Orthorhombic CuRhSnSe4 from first principles

The starting structure is a guess, made by putting other elements into another crystal's structure, and relaxing or resizing it with learned potentials.

r2SCAN: meta-GGA DFT (VASP), gave the structure
HSE06: hybrid DFT (VASP), at the r2SCAN geometry
PBEsol: plane-wave DFT (VASP), relaxed for itself

Computing times, on virtual CPUs of a shared Intel Xeon server
Method | k-points | One run
r2SCAN (VASP) | 6×6×6 | not given
r2SCAN (GPAW) | 6×6×6 | 18 min on 8 CPUs
PBEsol (VASP) | 6×6×6 | not given
TASK (GPAW) | 6×6×6 | 8.3 min on 8 CPUs
PBE0 (VASP) | 2×2×2 | not given
HSE06 (VASP) | 4×4×4 | not given
PBEsol+DMFT (w2dynamics) | 6×6×6 | not given
One run is the wall time to compute the 14-atom cell from scratch, at fixed geometry with those k-points, plus any analysis of its bands, orbitals and charges, which differs between methods. Semilocal runs correct the energies, forces and stresses of PBE0 (VASP) for a coarse k-mesh, and a single run's time leaves them out. DMFT's k-points and times are for primitive cells, which can have fewer atoms, and one run covers its bands and all the iterations of its loop.

The crystal is orthorhombic (Imma). Its primitive cell in fractional coordinates:
a, b, c = 7.545, 7.545, 7.545 Å; α, β, γ = 119.7°, 119.88°, 90.37°
Cu 0.8696 0.6196 0.25
Cu 0.1304 0.3804 0.75
Se 0.7666 0.7641 0.0025
Se 0.2334 0.2359 0.9975
Se 0.2616 0.7641 0.4975
Se 0.7384 0.2359 0.5025
Se 0.2494 0.2222 0.4727
Se 0.7506 0.7778 0.5273
Se 0.2494 0.7767 0.0273
Se 0.7506 0.2233 0.9727
Rh 0 0 0
Rh 0.5 0 0.5
Sn 0.5 0.5 0.5
Sn 0.5 0 0

At 0 K, the machine-learned potential MACE-MPA-0 finds no imaginary vibration at the zone centre.

Property | Method and value
Band gap (eV) | r2SCAN gives 0.43, HSE06 gives 0.80, PBEsol gives 0.11
Formation energy (eV/atom) | r2SCAN gives −0.480, PBEsol gives −0.398
Volume per atom (Å³) | r2SCAN gives 21.77, PBEsol gives 21.30
Harmonic-mean electron mass (m_e) | r2SCAN gives 0.327
Harmonic-mean hole mass (m_e) | r2SCAN gives 0.74

In r2SCAN the gap is nearly direct; the valence edge is mainly Se p and Cu d; the conduction edge is mainly Rh d, Se p and Sn s. PBE0 typically makes a semiconductor's gap 0.5 eV too wide. The hybrid PBE0 in the program VASP disagrees on the band gap, giving 1.56 eV. Dynamical mean-field theory (PBEsol+DMFT in w2dynamics; U = 4.5 eV and J = 0.67 eV on Rh d; a static U of 3 eV on Se p) describes the paramagnet at 600 K. Such results depend on U and J, and a gap is typically 0.6 eV off. The paramagnet is an insulator, whose states are 9% Rh d just below the gap and 40% just above. It has a gap of about 0.3 eV and no large unscreened d moment.